Relaxed structures: Fm-3m NdSe(100) on Fm-3m LaSe(100)

1 cell of NdSe(100) on 1 of LaSe(100), with [01-1] along [011]; the film is strained by +2.1% and +2.1% in the plane and −0.3% along its normal. The learned potential PET-MAD placed the film on the substrate, for up to three pairs of terminations. DFT then relaxed up to 6 Å on each side of the interface, with the rest of the substrate held and the rest of the film rigid, and the same atoms of each slab alone.

The interface (4 La, 4 Nd and 8 Se atoms), relaxed in r2SCAN+rVV10:
16
Lattice="4.3016 0 0 0 4.3016 0 0 0 34.56" pbc="T T F"
Se 4.301 0.008 6.523
La 2.149 2.159 6.817
La 4.301 0.003 9.674
Se 2.15 2.154 9.718
La 2.149 2.148 12.708
Se 4.3 4.299 12.74
Se 2.148 2.144 15.757
La 4.299 4.295 15.793
Nd 2.147 2.141 18.736
Se 4.298 4.292 18.794
Se 2.147 2.139 21.718
Nd 4.297 4.289 21.736
Nd 2.147 2.139 24.687
Se 4.296 4.289 24.655
Nd 4.295 4.291 27.553
Se 2.146 2.14 27.843

The strained slab of Fm-3m NdSe(100) alone (4 Nd and 4 Se atoms), relaxed in r2SCAN+rVV10:
8
Lattice="4.3016 0 0 0 4.3016 0 0 0 22.4" pbc="T T F"
Se 4.296 4.292 6.638
Nd 2.145 2.142 7.016
Nd 4.296 4.291 9.708
Se 2.146 2.14 9.82
Nd 2.147 2.139 12.727
Se 4.296 4.29 12.695
Nd 4.295 4.292 15.593
Se 2.146 2.141 15.883
